Relaxed structures: Fm-3m Rh(100) on Pnma NiSi(001)

7 cells of Rh(100) on 3 of NiSi(001), with [01-3] along [1-10]; the film is strained by +4.2% and −2.9% in the plane and −0.5% along its normal. The learned potential PET-MAD placed the film on the substrate, for up to three pairs of terminations. DFT then relaxed up to 6 Å on each side of the interface, with the rest of the substrate held and the rest of the film rigid, and the same atoms of each slab alone.

The interface (Ni30Rh49Si30), relaxed in r2SCAN+rVV10:
109
Lattice="3.3285 5.109 0 -6.657 5.109 0 0 0 38.4" pbc="T T F"
Si -0.831 0.936 6.569
Si -4.159 6.045 6.569
Si -0.831 6.045 6.569
Ni -2.497 2.421 6.985
Ni 0.832 2.421 6.985
Ni -2.497 7.53 6.985
Ni -5.824 5.022 7.648
Ni -2.496 5.022 7.648
Ni 0.833 5.022 7.648
Si -4.161 3.463 8.123
Si -0.832 3.463 8.123
Si -4.161 8.572 8.123
Si 0.832 1.612 9.14
Si -2.496 6.721 9.14
Si 0.832 6.721 9.14
Ni -4.161 5.133 9.695
Ni -0.832 5.133 9.695
Ni 2.496 5.133 9.695
Ni -0.832 2.599 10.356
Ni -4.161 7.708 10.356
Ni -0.832 7.708 10.356
Si -2.496 4.193 10.953
Si 0.833 4.193 10.953
Si -2.496 9.302 10.953
Si -0.832 0.914 11.867
Si -4.161 6.023 11.867
Si -0.832 6.023 11.867
Ni -2.496 2.513 12.456
Ni 0.832 2.513 12.456
Ni -2.496 7.622 12.456
Ni -5.825 5.068 13.138
Ni -2.496 5.068 13.138
Ni 0.832 5.068 13.138
Si -4.161 3.469 13.727
Si -0.832 3.469 13.727
Si -4.161 8.578 13.727
Si 0.841 1.64 14.648
Si -2.505 6.74 14.644
Si 0.817 6.755 14.681
Ni -4.178 5.128 15.241
Ni -0.842 5.159 15.227
Ni 2.49 5.166 15.236
Ni -0.793 2.619 15.915
Ni -4.15 7.707 15.891
Ni -0.889 7.699 15.936
Si -2.478 4.172 16.492
Si 0.806 4.275 16.559
Si -2.543 9.314 16.582
Si -0.844 0.936 17.439
Si -4.142 5.955 17.418
Si -1.045 6.192 17.633
Ni 1.019 2.5 17.902
Ni -2.479 2.525 17.977
Ni -2.824 7.706 18.134
Ni -2.605 4.925 18.629
Ni 0.694 5.271 18.634
Ni -5.808 5.159 18.727
Si -4.251 3.361 19.255
Si -0.593 2.597 19.403
Si 2.186 3.804 19.368
Rh -1.379 6.387 20.24
Rh -5.276 7.134 20.618
Rh -2.417 2.88 20.68
Rh 2.364 5.735 20.703
Rh -3.79 5.117 20.814
Rh -2.732 8.642 20.795
Rh 0.031 4.324 20.851
Rh -1.882 4.707 22.616
Rh 0.505 6.185 22.636
Rh -0.466 2.475 22.659
Rh 1.906 3.918 22.653
Rh -5.699 5.405 22.67
Rh -3.283 6.875 22.666
Rh -0.911 8.333 22.672
Rh -2.333 2.872 24.516
Rh 0.019 4.328 24.495
Rh -3.773 5.05 24.506
Rh 2.385 5.766 24.511
Rh -1.393 6.519 24.497
Rh -5.213 7.235 24.511
Rh -2.842 8.692 24.52
Rh -0.453 2.494 26.388
Rh 1.925 3.954 26.388
Rh -1.879 4.684 26.388
Rh -5.684 5.414 26.388
Rh 0.498 6.143 26.388
Rh -3.306 6.873 26.388
Rh -0.928 8.333 26.388
Rh -2.355 2.859 28.272
Rh 0.023 4.319 28.272
Rh -3.781 5.049 28.272
Rh 2.4 5.779 28.272
Rh -1.404 6.508 28.272
Rh -5.208 7.238 28.272
Rh -2.83 8.698 28.272
Rh -0.453 2.493 30.15
Rh 1.925 3.953 30.15
Rh -1.879 4.683 30.15
Rh -5.683 5.413 30.15
Rh 0.498 6.142 30.15
Rh -3.306 6.872 30.15
Rh -0.928 8.332 30.15
Rh -2.351 2.858 31.944
Rh 0.027 4.318 31.944
Rh -3.778 5.048 31.944
Rh 2.404 5.778 31.944
Rh -1.4 6.508 31.944
Rh -5.204 7.237 31.944
Rh -2.826 8.697 31.944

The strained slab of Fm-3m Rh(100) alone (Rh49), relaxed in r2SCAN+rVV10:
49
Lattice="3.3285 5.109 0 -6.657 5.109 0 0 0 25.6" pbc="T T F"
Rh 1.393 2.195 7.222
Rh -2.411 2.925 7.222
Rh -0.033 4.385 7.222
Rh -3.837 5.114 7.222
Rh 2.344 5.844 7.222
Rh -1.46 6.574 7.222
Rh -2.886 8.764 7.222
Rh -0.51 2.56 9.025
Rh 1.867 4.02 9.025
Rh -1.937 4.75 9.025
Rh -5.741 5.479 9.025
Rh 0.441 6.209 9.025
Rh -3.363 6.939 9.025
Rh -0.986 8.399 9.025
Rh 1.392 2.195 10.913
Rh -2.412 2.925 10.913
Rh -0.035 4.385 10.913
Rh -3.839 5.114 10.913
Rh 2.343 5.844 10.913
Rh -1.461 6.574 10.913
Rh -2.888 8.764 10.913
Rh -0.51 2.56 12.8
Rh 1.868 4.02 12.8
Rh -1.936 4.75 12.8
Rh -5.74 5.479 12.8
Rh 0.441 6.209 12.8
Rh -3.363 6.939 12.8
Rh -0.985 8.399 12.8
Rh 1.393 2.195 14.683
Rh -2.412 2.925 14.683
Rh -0.034 4.385 14.683
Rh -3.838 5.115 14.683
Rh 2.344 5.845 14.683
Rh -1.461 6.574 14.683
Rh -2.887 8.764 14.683
Rh -0.509 2.559 16.561
Rh 1.868 4.019 16.561
Rh -1.936 4.749 16.561
Rh -5.74 5.478 16.561
Rh 0.441 6.208 16.561
Rh -3.362 6.938 16.561
Rh -0.985 8.398 16.561
Rh 1.396 2.194 18.355
Rh -2.408 2.924 18.355
Rh -0.03 4.384 18.355
Rh -3.834 5.114 18.355
Rh 2.347 5.844 18.355
Rh -1.457 6.573 18.355
Rh -2.883 8.763 18.355
